Relaxed structures from a DFT study of these cases:
- Cu on In's site with added H near the interface of amorphous Al2O3 on bixbyite In2O3(001)
- Cu on In's site near the interface of amorphous Al2O3 on bixbyite In2O3(001)

They can include metastable forms and reference structures, such as a clean host or a free molecule. Learned potentials proposed many of the starting structures, and made any amorphous part.

A periodic cell (Al44CuHIn47O138, charge +3), relaxed in r2SCAN:
231
Lattice="10.1571 0 0 0 10.1571 0 0 0 26.5713" pbc="T T T"
O 9.728 3.254 0.023
O 2.805 4.405 0.027
O 6.64 4.048 0.13
O 3.917 9.301 0.3
In 2.658 7.707 0.957
In 10.151 4.982 1.085
In 0.221 9.76 1.063
In 7.95 2.659 1.18
In 5.335 5.367 1.22
In 7.6 7.704 1.17
In 5.293 0.43 1.298
In 2.788 2.589 1.27
O 1.24 6.333 2.022
O 9.342 1.198 2.063
O 4.285 3.898 2.234
O 6.339 9.032 2.17
O 4.007 6.703 2.307
O 1.388 3.623 2.441
O 1.733 9.078 2.404
O 8.782 4.112 2.51
O 6.793 6.262 2.527
O 9.107 8.588 2.468
O 3.718 1.196 2.578
O 6.555 1.657 2.599
In 2.727 5.154 3.289
In 7.87 0.061 3.36
In 0.513 7.684 3.649
In 10.045 2.646 3.667
In 5.553 7.671 3.702
In 4.994 2.594 3.787
In 2.701 0.057 4.021
In 7.807 5.179 4.097
O 8.805 1.234 4.848
O 1.409 1.669 4.76
O 6.494 3.614 4.846
O 1.759 6.295 4.808
O 9.144 6.757 4.837
O 4.039 8.641 4.757
O 3.704 4.078 4.876
O 6.832 9.123 4.867
O 9.258 3.983 5.247
O 1.282 9.043 5.199
O 4.149 1.262 5.273
O 6.37 6.382 5.271
In 0.189 0.429 6.202
In 2.747 2.651 6.197
In 0.201 5.532 6.232
In 2.711 7.705 6.218
In 5.276 9.909 6.227
In 7.833 2.648 6.253
In 5.254 4.841 6.258
In 7.804 7.735 6.252
O 1.33 3.99 7.127
O 6.393 1.31 7.187
O 4.128 6.381 7.201
O 9.236 9.063 7.194
O 1.784 1.198 7.514
O 3.678 9.152 7.533
O 9.176 1.658 7.629
O 4.069 3.606 7.65
O 6.847 4.091 7.574
O 1.369 6.759 7.632
O 6.453 8.699 7.639
O 8.793 6.328 7.665
In 7.8 0.108 8.424
In 2.711 5.182 8.453
In 0.61 2.615 8.671
In 5.603 2.66 8.772
In 10.015 7.728 8.802
In 4.889 7.76 8.754
In 2.726 0.146 9.095
In 7.728 5.259 9.133
O 9.104 3.594 9.697
O 6.847 1.264 9.945
O 4.025 1.744 9.933
O 1.682 4.04 9.884
O 6.455 6.829 9.875
O 1.356 8.751 9.872
O 3.666 6.37 9.963
O 8.753 9.104 9.95
H 9.774 4.144 10.143
O 1.261 1.33 10.34
O 6.375 4.051 10.325
O 4.127 9.156 10.3
O 9.216 6.254 10.647
In 5.176 0.562 11.335
In 7.783 2.704 11.281
In 2.61 2.767 11.292
In 5.247 5.613 11.302
In 2.712 7.853 11.271
In 0.129 9.993 11.316
In 7.731 7.788 11.362
Cu 0.007 5.205 11.919
O 4.056 4.085 12.168
O 6.272 9.169 12.242
O 1.242 6.516 12.273
O 9.179 1.422 12.369
O 8.735 4.185 12.549
O 6.384 1.86 12.626
O 6.755 6.384 12.652
O 4.021 6.934 12.683
O 9.095 8.822 12.679
O 1.693 9.201 12.659
O 3.521 1.415 12.83
O 1.157 3.966 12.766
In 7.652 0.182 13.437
In 2.737 5.376 13.395
In 4.874 2.803 13.841
In 0.41 7.798 13.846
In 9.934 2.776 13.948
In 5.47 7.819 13.964
In 7.833 5.377 14.188
In 2.514 0.146 14.279
O 3.823 4.358 14.82
O 8.899 7.044 14.886
O 6.943 9.032 14.887
O 4.114 9.138 15.006
O 1.036 1.518 15.086
O 6.689 3.646 15.056
O 8.645 1.21 15.188
O 5.755 1.334 15.177
O 2.053 6.397 15.21
O 9.322 4.252 15.334
O 6.067 6.227 15.286
O 1.077 9.02 15.442
Al 7.21 2.075 15.784
Al 7.966 8.143 15.943
Al 4.724 0.255 16.076
Al 10.101 0.255 16.105
Al 5.969 4.788 16.244
O 3.3 1.272 16.299
Al 3.052 5.023 16.292
O 1.591 3.982 16.441
Al 0.033 4.859 16.748
Al 1.685 7.412 16.667
Al 1.867 2.192 16.759
O 9.092 9.134 16.915
O 4.591 4.143 17.142
O 0.139 6.586 17.239
O 7.427 4.929 17.366
O 7.016 7.689 17.352
O 0.566 1.175 17.538
O 7.291 2.153 17.549
O 5.605 10.042 17.524
O 3 6.308 17.567
O 1.399 8.626 17.986
Al 9.803 8.174 18.331
Al 7.98 3.558 18.422
O 9.748 4.03 18.364
Al 7.421 6.359 18.381
O 2.374 2.865 18.518
Al 5.836 8.488 18.47
Al 4.101 3.264 18.578
Al 6.501 0.923 18.704
O 4.152 8.267 18.943
O 5.905 6.545 19.232
Al 0.689 0.76 19.271
Al 3.769 6.462 19.273
Al 2.54 8.804 19.289
O 4.974 1.885 19.381
O 8.732 6.991 19.43
Al 1.039 3.629 19.462
O 6.796 9.482 19.57
O 9.698 9.56 19.619
O 6.885 3.994 19.72
O 4.154 4.625 19.689
O 2.388 0.33 19.765
O 7.679 1.52 20.04
O 2.151 7.29 20.098
O 0.223 2.221 20.209
O 1.764 4.745 20.641
Al 5.852 5.336 20.606
Al 8.195 9.908 20.644
Al 3.884 1.042 20.746
Al 6.441 2.619 20.905
O 4.335 6.382 21.189
Al 8.441 6.842 21.228
Al 3.564 4.245 21.443
Al 1.473 6.349 21.408
O 3.034 2.449 21.52
Al 9.221 2.328 21.614
O 5.502 1.24 21.713
O 5.373 3.968 21.776
O 7.161 5.79 21.753
O 7.853 8.445 21.783
O 3.673 9.511 21.75
O 9.104 0.591 22.045
O 9.93 6.179 21.963
O 7.706 3.037 22.108
Al 3.931 7.76 22.172
O 0.15 3.403 22.598
O 2.287 7.308 22.725
Al 1.84 2.807 22.895
O 1.443 0.953 23.006
O 2.8 4.469 23.045
Al 6.774 4.266 23.1
Al 2.896 10.153 23.185
Al 6.942 8.366 23.318
Al 10.096 0.082 23.4
Al 5.68 1.199 23.444
Al 9.838 4.978 23.365
O 5.197 7.865 23.474
O 0.051 8.567 23.947
O 6.88 10.067 23.99
O 4.08 0.881 24.131
O 8.298 4.723 24.138
O 6.085 2.743 24.162
O 5.902 5.366 24.277
O 0.828 5.795 24.514
O 7.854 7.383 24.451
Al 1.696 7.627 24.456
O 2.531 9.227 24.598
O 1.683 3.07 24.689
O 9.47 1.053 24.823
Al 2.421 4.833 24.778
Al 4.91 6.693 24.851
O 3.16 6.636 25.193
Al 7.393 5.766 25.297
Al 7.889 0.391 25.383
Al 9.378 7.793 25.384
Al 0.506 2.173 25.601
Al 3.256 0.329 25.728
Al 5.521 2.934 25.803
O 4.119 4.383 25.828
O 6.007 6.8 26.326
O 0.875 7.998 26.276
O 8.561 9.176 26.331
O 6.863 1.349 26.419
O 1.628 1.058 26.539
O 4.277 1.795 26.499
O 8.764 6.332 26.526

A periodic cell (Al44CuHIn47O138, charge +3), relaxed in r2SCAN:
231
Lattice="10.1571 0 0 0 10.1571 0 0 0 26.5713" pbc="T T T"
O 6.746 4.16 0.038
O 8.814 6.338 0.012
O 2.223 4.531 0.099
O 3.945 9.353 0.293
In 0.288 4.945 0.991
In 2.651 7.745 0.985
In 0.257 9.821 1.07
In 8.025 2.74 1.189
In 2.801 2.788 1.168
In 5.374 5.435 1.24
In 7.704 7.759 1.236
In 5.274 0.514 1.308
O 9.373 1.258 2.079
O 1.267 6.429 2.118
O 6.369 9.105 2.137
O 4.309 3.995 2.188
O 4.048 6.78 2.319
O 1.769 9.164 2.412
O 3.703 1.332 2.543
O 8.875 4.186 2.485
O 6.824 6.326 2.508
O 9.147 8.69 2.496
O 6.567 1.749 2.568
O 1.457 3.654 2.574
In 2.732 5.242 3.324
In 7.891 0.161 3.355
In 10.078 2.731 3.693
In 0.55 7.767 3.676
In 5.561 7.764 3.685
In 4.994 2.681 3.768
In 2.711 0.172 4.009
In 7.87 5.247 4.063
O 4.054 8.745 4.744
O 1.425 1.756 4.831
O 6.521 3.697 4.812
O 9.165 6.838 4.806
O 6.84 9.222 4.843
O 8.822 1.323 4.868
O 3.73 4.15 4.888
O 1.79 6.369 4.872
O 6.39 6.462 5.224
O 1.303 9.145 5.214
O 4.162 1.359 5.271
O 9.293 4.065 5.273
In 0.217 0.548 6.235
In 2.766 2.733 6.245
In 7.844 2.735 6.245
In 5.287 4.93 6.236
In 2.731 7.804 6.219
In 7.814 7.827 6.205
In 5.289 9.999 6.218
In 0.219 5.617 6.252
O 6.402 1.399 7.187
O 4.161 6.47 7.178
O 9.231 9.19 7.168
O 1.354 4.086 7.25
O 3.696 9.241 7.529
O 1.776 1.322 7.584
O 6.86 4.17 7.553
O 8.791 6.43 7.56
O 6.471 8.787 7.619
O 9.172 1.8 7.689
O 4.095 3.697 7.685
O 1.394 6.85 7.658
In 7.805 0.208 8.427
In 2.759 5.276 8.438
In 4.923 7.834 8.742
In 9.997 7.863 8.738
In 0.573 2.734 8.784
In 5.649 2.739 8.795
In 2.735 0.196 9.101
In 7.777 5.34 9.071
O 9.345 3.999 9.843
O 6.461 6.869 9.844
O 4.069 1.768 9.925
O 3.714 6.397 9.937
O 1.369 8.813 9.864
O 8.747 9.21 9.943
O 6.908 1.372 9.962
O 1.746 4.184 10.107
O 6.479 4.103 10.313
O 4.135 9.183 10.3
O 1.277 1.392 10.368
O 9.214 6.509 10.374
Cu 0.297 5.224 10.721
In 2.718 7.83 11.242
In 5.247 0.573 11.321
In 5.287 5.613 11.285
In 7.728 7.819 11.333
In 0.142 9.986 11.328
In 2.705 2.658 11.369
In 7.879 2.804 11.355
O 1.233 6.29 12.026
O 4.131 4.045 12.149
O 6.282 9.152 12.232
O 9.194 1.343 12.379
H 0.666 4.018 12.495
O 6.432 1.851 12.626
O 6.801 6.36 12.612
O 8.849 4.053 12.742
O 4.022 6.899 12.664
O 9.119 8.749 12.666
O 1.689 9.089 12.664
O 3.595 1.31 12.854
O 1.394 3.553 12.954
In 2.745 5.315 13.327
In 7.667 0.132 13.437
In 0.411 7.63 13.77
In 4.916 2.753 13.855
In 5.494 7.752 13.95
In 9.865 2.647 14.07
In 7.883 5.277 14.151
In 2.516 0.041 14.281
O 3.834 4.337 14.789
O 8.921 6.945 14.879
O 6.97 8.949 14.869
O 4.118 9.047 15.016
O 1.036 1.377 15.126
O 6.667 3.566 15.069
O 1.949 6.32 15.107
O 8.636 1.112 15.221
O 5.766 1.239 15.173
O 6.113 6.16 15.252
O 1.062 8.887 15.428
O 9.268 4.11 15.467
Al 7.202 2.004 15.795
Al 7.969 8.035 15.931
Al 10.113 0.131 16.129
Al 4.726 0.173 16.077
Al 5.97 4.736 16.228
O 3.312 1.199 16.32
Al 3.043 4.926 16.267
O 1.593 3.891 16.445
Al 1.632 7.359 16.599
Al 1.862 2.091 16.771
Al 0.034 4.769 16.79
O 9.085 9.027 16.928
O 4.579 4.084 17.126
O 0.128 6.501 17.254
O 6.999 7.609 17.346
O 7.4 4.864 17.377
O 2.963 6.247 17.498
O 5.587 9.952 17.536
O 0.558 1.082 17.564
O 7.268 2.081 17.555
O 1.386 8.546 17.978
Al 9.8 8.08 18.346
Al 7.962 3.491 18.416
O 9.736 3.951 18.401
Al 7.414 6.29 18.384
O 2.37 2.785 18.528
Al 5.822 8.393 18.483
Al 4.095 3.201 18.565
Al 6.494 0.834 18.695
O 4.125 8.165 18.938
Al 3.69 6.379 19.248
Al 0.682 0.678 19.294
O 5.922 6.504 19.268
Al 2.52 8.725 19.283
O 4.972 1.829 19.383
O 8.718 6.908 19.448
Al 1.032 3.548 19.469
O 6.781 9.399 19.581
O 9.694 9.475 19.639
O 6.858 3.941 19.709
O 4.134 4.574 19.671
O 2.386 0.248 19.778
O 7.671 1.44 20.014
O 2.122 7.21 20.11
O 0.24 2.142 20.241
O 1.742 4.681 20.629
Al 5.819 5.274 20.596
Al 8.182 9.836 20.646
Al 3.875 0.991 20.747
Al 6.431 2.543 20.857
O 4.293 6.292 21.206
Al 8.405 6.763 21.24
O 3.036 2.408 21.53
Al 3.539 4.219 21.453
Al 1.464 6.265 21.454
Al 9.237 2.264 21.626
O 5.509 1.173 21.698
O 5.355 3.891 21.767
O 7.098 5.728 21.811
O 7.844 8.372 21.8
O 3.689 9.456 21.768
O 7.725 3.007 22.023
O 9.895 6.106 21.972
O 9.074 0.532 22.056
Al 3.914 7.699 22.165
O 0.106 3.353 22.658
O 2.273 7.285 22.746
Al 1.826 2.783 22.886
O 1.435 0.9 22.968
Al 6.774 4.149 23.032
O 2.704 4.486 23.024
Al 2.895 10.119 23.187
Al 6.968 8.303 23.348
Al 10.097 0.038 23.399
Al 5.698 1.121 23.422
Al 9.778 4.947 23.397
O 5.218 7.777 23.467
O 0.026 8.527 23.958
O 6.88 9.999 24.019
O 4.098 0.853 24.124
O 6.242 2.644 24.092
O 8.162 4.721 24.135
O 5.477 5.153 24.305
O 0.769 5.781 24.516
O 7.827 7.288 24.492
Al 1.675 7.607 24.479
O 2.528 9.215 24.612
O 1.75 2.975 24.669
O 9.486 1.024 24.812
Al 2.392 4.772 24.87
Al 4.842 6.775 24.902
O 4.565 4.354 25.203
O 3.135 6.634 25.258
Al 7.899 0.401 25.385
Al 9.373 7.764 25.407
Al 7.462 5.679 25.492
Al 0.52 2.158 25.587
Al 3.252 0.367 25.726
Al 5.697 2.89 25.738
O 6.008 6.748 26.27
O 0.872 8.011 26.296
O 8.556 9.178 26.331
O 6.896 1.431 26.395
O 1.645 1.066 26.538
O 4.316 1.916 26.456
O 9.701 3.24 26.532

A periodic cell (Al44CuHIn47O138, charge +4, net moment 1 μB), relaxed in r2SCAN:
231
Lattice="10.1571 0 0 0 10.1571 0 0 0 26.5713" pbc="T T T"
O 9.66 3.236 0.009
O 2.028 4.409 0.032
O 6.7 4.138 0.07
O 3.941 9.363 0.296
In 0.091 4.973 1.041
In 2.678 7.772 0.98
In 0.226 9.793 1.074
In 2.765 2.651 1.248
In 7.955 2.706 1.184
In 5.353 5.413 1.201
In 7.637 7.737 1.191
In 5.313 0.494 1.282
O 1.284 6.373 2.042
O 9.349 1.227 2.085
O 4.247 3.961 2.144
O 6.361 9.084 2.165
O 4.037 6.752 2.304
O 1.754 9.132 2.411
O 1.424 3.626 2.545
O 8.826 4.147 2.497
O 6.806 6.289 2.516
O 9.131 8.626 2.477
O 3.729 1.26 2.564
O 6.568 1.717 2.595
In 2.736 5.2 3.296
In 7.889 0.106 3.36
In 0.547 7.725 3.647
In 10.067 2.67 3.682
In 5.575 7.711 3.688
In 5.001 2.648 3.753
In 2.732 0.101 4.018
In 7.849 5.211 4.071
O 1.435 1.687 4.792
O 6.526 3.64 4.831
O 3.749 4.112 4.847
O 1.796 6.337 4.818
O 9.177 6.794 4.813
O 4.071 8.683 4.755
O 8.837 1.251 4.88
O 6.859 9.162 4.862
O 9.283 4.012 5.247
O 1.312 9.078 5.208
O 4.199 1.296 5.261
O 6.409 6.415 5.251
In 0.234 0.472 6.226
In 2.799 2.668 6.18
In 7.875 2.668 6.242
In 5.312 4.865 6.226
In 0.24 5.563 6.196
In 2.747 7.742 6.206
In 7.838 7.781 6.222
In 5.314 9.939 6.226
O 1.382 4.025 7.099
O 6.456 1.319 7.195
O 4.186 6.407 7.178
O 9.266 9.118 7.215
O 1.828 1.231 7.534
O 3.715 9.171 7.535
O 4.154 3.612 7.609
O 6.916 4.095 7.577
O 8.811 6.349 7.585
O 1.415 6.774 7.618
O 6.494 8.721 7.647
O 9.215 1.761 7.71
In 2.797 5.202 8.39
In 7.849 0.13 8.455
In 0.698 2.693 8.669
In 4.928 7.777 8.745
In 5.652 2.642 8.759
In 10.04 7.711 8.765
In 2.733 0.121 9.094
In 7.746 5.306 9.074
O 1.912 4.002 9.829
O 4.087 1.681 9.908
O 3.722 6.352 9.946
O 6.476 6.816 9.873
O 1.371 8.711 9.879
O 6.874 1.259 9.98
O 8.773 9.052 9.971
O 6.474 4.054 10.287
O 4.12 9.11 10.312
O 1.27 1.3 10.359
O 9.538 3.418 10.373
O 9.285 6.136 10.391
H 10.025 2.714 10.856
In 2.715 7.766 11.245
In 5.203 0.483 11.33
In 2.717 2.674 11.271
In 5.27 5.569 11.292
In 0.148 9.913 11.324
In 7.69 2.702 11.41
Cu 0.159 4.93 11.414
In 7.758 7.721 11.351
O 4.152 4 12.168
O 1.133 6.322 12.221
O 6.29 9.086 12.238
O 9.175 1.291 12.363
O 1.19 3.749 12.547
O 6.347 1.743 12.685
O 6.775 6.345 12.654
O 3.983 6.831 12.681
O 9.119 8.662 12.709
O 1.704 9.07 12.67
O 3.534 1.311 12.839
O 8.61 4.034 12.767
In 2.688 5.232 13.304
In 7.667 0.091 13.436
In 0.465 7.654 13.809
In 4.843 2.697 13.903
In 9.917 2.724 13.896
In 5.446 7.738 13.945
In 7.761 5.243 14.21
In 2.508 0.061 14.274
O 3.652 4.207 14.789
O 6.997 8.876 14.843
O 8.941 6.939 15.044
O 4.105 9.05 15.019
O 1.015 1.435 15.061
O 6.569 3.567 15.121
O 2.013 6.356 15.147
O 8.619 1.114 15.193
O 5.767 1.2 15.219
O 6.031 6.145 15.278
O 9.189 4.042 15.402
O 1.013 8.923 15.453
Al 7.202 2.016 15.789
Al 7.949 8.116 16.029
Al 4.701 0.157 16.117
Al 10.068 0.226 16.087
Al 2.947 4.958 16.25
O 3.28 1.194 16.298
Al 5.952 4.755 16.309
O 1.512 3.882 16.393
Al 1.548 7.362 16.606
Al 1.85 2.123 16.731
Al 10.102 4.671 16.726
O 10.096 6.469 16.962
O 9.044 9.147 16.972
O 4.505 4.168 17.123
O 7.408 4.891 17.41
O 6.995 7.626 17.385
O 0.56 1.128 17.54
O 7.246 2.104 17.553
O 2.699 6.168 17.601
O 5.53 9.928 17.594
O 1.293 8.496 18.009
O 9.717 4.011 18.4
Al 7.521 6.333 18.417
O 2.34 2.864 18.513
Al 7.939 3.484 18.466
Al 9.711 8.365 18.464
Al 4.071 3.261 18.571
Al 5.817 8.363 18.584
Al 6.443 0.875 18.709
O 4.077 8.056 18.9
Al 0.714 0.834 19.3
Al 3.425 6.342 19.327
Al 2.515 8.777 19.253
O 4.931 1.873 19.358
O 6.139 6.652 19.417
O 8.848 7.033 19.434
Al 1.041 3.666 19.475
O 6.78 9.47 19.609
O 2.401 0.308 19.724
O 6.856 4.011 19.732
O 4.16 4.641 19.662
O 9.683 9.682 19.682
O 7.642 1.54 20.005
O 2.043 7.343 20.162
O 0.248 2.27 20.256
O 1.796 4.83 20.596
Al 5.852 5.378 20.622
Al 8.154 9.974 20.696
Al 3.891 1.062 20.75
Al 6.459 2.644 20.912
O 4.251 6.342 21.202
Al 8.428 6.861 21.249
O 3.039 2.482 21.512
Al 3.595 4.289 21.472
Al 1.448 6.379 21.497
O 5.519 1.26 21.707
Al 9.285 2.373 21.688
O 3.681 9.527 21.747
O 5.386 3.986 21.783
O 7.159 5.8 21.814
O 7.865 8.47 21.802
O 9.907 6.181 21.99
O 9.095 0.639 22.079
O 7.755 3.086 22.071
Al 3.933 7.767 22.178
O 0.198 3.441 22.663
O 2.304 7.342 22.77
Al 1.888 2.838 22.933
O 1.454 0.986 23.021
Al 6.818 4.278 23.088
O 2.792 4.49 23.06
Al 2.905 0.009 23.193
Al 6.962 8.366 23.344
Al 10.103 0.1 23.421
Al 5.701 1.205 23.444
Al 9.851 5.018 23.423
O 5.208 7.863 23.469
O 0.051 8.585 23.956
O 6.883 10.067 24.002
O 4.089 0.92 24.118
O 6.177 2.741 24.124
O 8.297 4.732 24.163
O 5.88 5.375 24.279
O 0.863 5.853 24.498
O 7.853 7.36 24.468
Al 1.696 7.656 24.501
O 2.543 9.26 24.615
O 9.473 1.064 24.828
O 1.717 3.071 24.758
Al 2.52 4.877 24.847
Al 4.923 6.745 24.884
O 3.183 6.67 25.271
Al 7.888 0.415 25.397
Al 7.412 5.722 25.388
Al 9.378 7.799 25.397
Al 0.485 2.18 25.631
O 4.286 4.377 25.559
Al 3.264 0.388 25.734
Al 5.537 3.025 25.73
O 6.026 6.833 26.327
O 0.884 8.033 26.289
O 8.563 9.193 26.333
O 6.864 1.384 26.424
O 4.273 1.887 26.478
O 8.795 6.348 26.547
O 1.626 1.08 26.557

A periodic cell (Al44CuHIn47O138, charge +4, net moment 1 μB), relaxed in r2SCAN:
231
Lattice="10.1571 0 0 0 10.1571 0 0 0 26.5713" pbc="T T T"
O 9.661 3.242 0.013
O 2.013 4.426 0.033
O 6.696 4.14 0.07
O 3.922 9.371 0.309
In 0.083 4.985 1.05
In 2.656 7.787 0.997
In 0.209 9.803 1.077
In 2.749 2.667 1.247
In 7.946 2.715 1.185
In 5.337 5.417 1.202
In 7.623 7.743 1.188
In 5.291 0.509 1.291
O 9.333 1.24 2.086
O 1.263 6.389 2.066
O 4.222 3.98 2.161
O 6.345 9.095 2.155
O 4.016 6.76 2.309
O 1.73 9.152 2.423
O 1.407 3.638 2.55
O 8.808 4.16 2.503
O 6.785 6.302 2.51
O 9.11 8.642 2.476
O 3.704 1.279 2.573
O 6.54 1.736 2.595
In 2.708 5.216 3.315
In 7.868 0.126 3.355
In 10.041 2.696 3.687
In 0.52 7.743 3.659
In 5.544 7.733 3.679
In 4.966 2.665 3.768
In 2.698 0.135 4.031
In 7.826 5.234 4.072
O 4.04 8.712 4.747
O 1.406 1.732 4.821
O 6.492 3.673 4.821
O 1.762 6.347 4.847
O 9.149 6.81 4.803
O 8.802 1.288 4.873
O 3.706 4.127 4.882
O 6.825 9.192 4.852
O 6.37 6.441 5.238
O 1.282 9.111 5.217
O 4.148 1.334 5.283
O 9.269 4.037 5.266
In 0.203 0.521 6.228
In 2.75 2.704 6.239
In 7.829 2.704 6.239
In 5.271 4.9 6.233
In 0.204 5.583 6.237
In 2.718 7.772 6.209
In 7.804 7.802 6.202
In 5.281 9.972 6.215
O 6.396 1.368 7.191
O 1.341 4.057 7.246
O 4.147 6.44 7.174
O 9.225 9.162 7.175
O 3.691 9.204 7.525
O 1.767 1.289 7.58
O 6.851 4.141 7.552
O 8.787 6.404 7.556
O 1.387 6.814 7.647
O 6.471 8.76 7.627
O 9.161 1.773 7.692
O 4.084 3.666 7.683
In 7.804 0.177 8.423
In 2.752 5.246 8.425
In 4.927 7.798 8.726
In 10 7.832 8.723
In 0.572 2.698 8.775
In 5.647 2.709 8.78
In 2.741 0.165 9.086
In 7.781 5.309 9.056
O 9.349 3.967 9.841
O 4.079 1.732 9.917
O 3.723 6.357 9.928
O 6.466 6.838 9.85
O 1.377 8.774 9.86
O 6.91 1.339 9.962
O 8.756 9.181 9.955
O 1.749 4.151 10.104
O 6.488 4.071 10.306
O 4.151 9.155 10.291
O 1.287 1.358 10.367
O 9.222 6.477 10.367
Cu 0.305 5.194 10.705
In 2.746 7.799 11.215
In 5.265 0.542 11.305
In 2.724 2.623 11.348
In 7.883 2.77 11.329
In 5.306 5.579 11.268
In 7.744 7.787 11.322
In 0.159 9.94 11.312
O 1.254 6.259 12.019
O 4.155 4.007 12.136
O 6.3 9.121 12.232
O 9.199 1.287 12.358
H 0.694 3.99 12.461
O 6.449 1.826 12.627
O 6.835 6.328 12.623
O 4.051 6.868 12.646
O 8.852 4.013 12.73
O 9.148 8.672 12.694
O 1.73 9.069 12.652
O 3.616 1.283 12.852
O 1.406 3.516 12.935
In 2.776 5.274 13.285
In 7.672 0.112 13.426
In 0.498 7.603 13.721
In 4.923 2.713 13.861
In 5.509 7.72 13.933
In 9.891 2.579 14.007
In 7.852 5.197 14.137
In 2.558 0.013 14.268
O 3.821 4.305 14.774
O 7.052 8.858 14.819
O 9.001 6.888 15
O 4.155 9.024 15.019
O 1.062 1.334 15.101
O 6.623 3.548 15.084
O 1.981 6.327 15.054
O 8.657 1.078 15.208
O 5.827 1.177 15.174
O 6.158 6.148 15.255
O 9.186 3.962 15.439
O 1.046 8.854 15.426
Al 7.24 2.004 15.791
Al 7.977 8.043 15.993
Al 4.757 0.148 16.094
Al 10.124 0.139 16.102
Al 3.007 4.902 16.235
O 3.346 1.189 16.304
O 1.569 3.83 16.349
Al 5.984 4.742 16.258
Al 1.554 7.331 16.548
Al 1.889 2.067 16.744
Al 10.151 4.617 16.711
O 10.129 6.411 16.926
O 9.07 9.079 16.953
O 4.557 4.133 17.119
O 7.42 4.868 17.398
O 7.018 7.606 17.372
O 2.744 6.154 17.53
O 0.591 1.075 17.552
O 7.269 2.085 17.552
O 5.575 9.917 17.574
O 1.3 8.449 17.984
Al 7.959 3.477 18.449
O 9.751 3.974 18.386
Al 7.522 6.306 18.404
O 2.364 2.842 18.504
Al 9.723 8.325 18.458
Al 4.1 3.235 18.563
Al 5.839 8.35 18.56
Al 6.467 0.855 18.708
O 4.095 8.047 18.863
Al 2.525 8.747 19.219
Al 0.721 0.794 19.312
Al 3.469 6.33 19.287
O 4.952 1.848 19.358
O 6.134 6.627 19.397
O 8.853 6.997 19.423
Al 1.061 3.628 19.477
O 4.166 4.624 19.646
O 6.79 9.445 19.607
O 2.412 0.272 19.718
O 6.877 3.99 19.726
O 9.691 9.641 19.68
O 7.657 1.511 20.011
O 2.07 7.301 20.126
O 0.261 2.237 20.257
O 1.803 4.793 20.6
Al 5.862 5.359 20.614
Al 3.903 1.036 20.749
Al 8.162 9.947 20.697
Al 6.469 2.623 20.907
O 4.267 6.329 21.189
Al 8.437 6.84 21.241
O 3.046 2.459 21.504
Al 3.598 4.269 21.46
Al 1.463 6.356 21.475
O 5.527 1.243 21.707
Al 9.288 2.35 21.683
O 3.693 9.512 21.748
O 5.391 3.968 21.769
O 7.167 5.78 21.806
O 7.871 8.446 21.8
O 9.92 6.164 21.974
O 9.104 0.616 22.077
O 7.76 3.065 22.071
Al 3.941 7.75 22.168
O 0.199 3.424 22.657
O 2.305 7.332 22.75
Al 1.892 2.822 22.927
O 1.46 0.971 23.019
Al 6.822 4.261 23.083
O 2.802 4.471 23.053
Al 2.912 10.15 23.192
Al 6.966 8.355 23.343
Al 10.109 0.088 23.425
Al 5.701 1.194 23.444
Al 9.855 5.005 23.412
O 5.212 7.849 23.463
O 0.052 8.573 23.958
O 6.884 10.057 24.001
O 4.09 0.909 24.122
O 6.177 2.732 24.122
O 8.299 4.725 24.158
O 5.88 5.363 24.273
O 0.865 5.84 24.486
O 7.853 7.351 24.47
Al 1.698 7.639 24.491
O 2.542 9.247 24.615
O 9.471 1.062 24.826
O 1.718 3.062 24.75
Al 2.519 4.86 24.84
Al 4.919 6.733 24.878
O 3.18 6.655 25.253
Al 7.883 0.416 25.396
Al 7.413 5.714 25.388
Al 9.378 7.795 25.4
Al 0.48 2.184 25.627
O 4.293 4.369 25.556
Al 3.251 0.386 25.735
Al 5.54 3.017 25.73
O 6.019 6.827 26.321
O 0.882 8.025 26.291
O 8.56 9.194 26.33
O 6.856 1.389 26.42
O 4.262 1.894 26.482
O 1.615 1.082 26.557
O 8.79 6.347 26.551
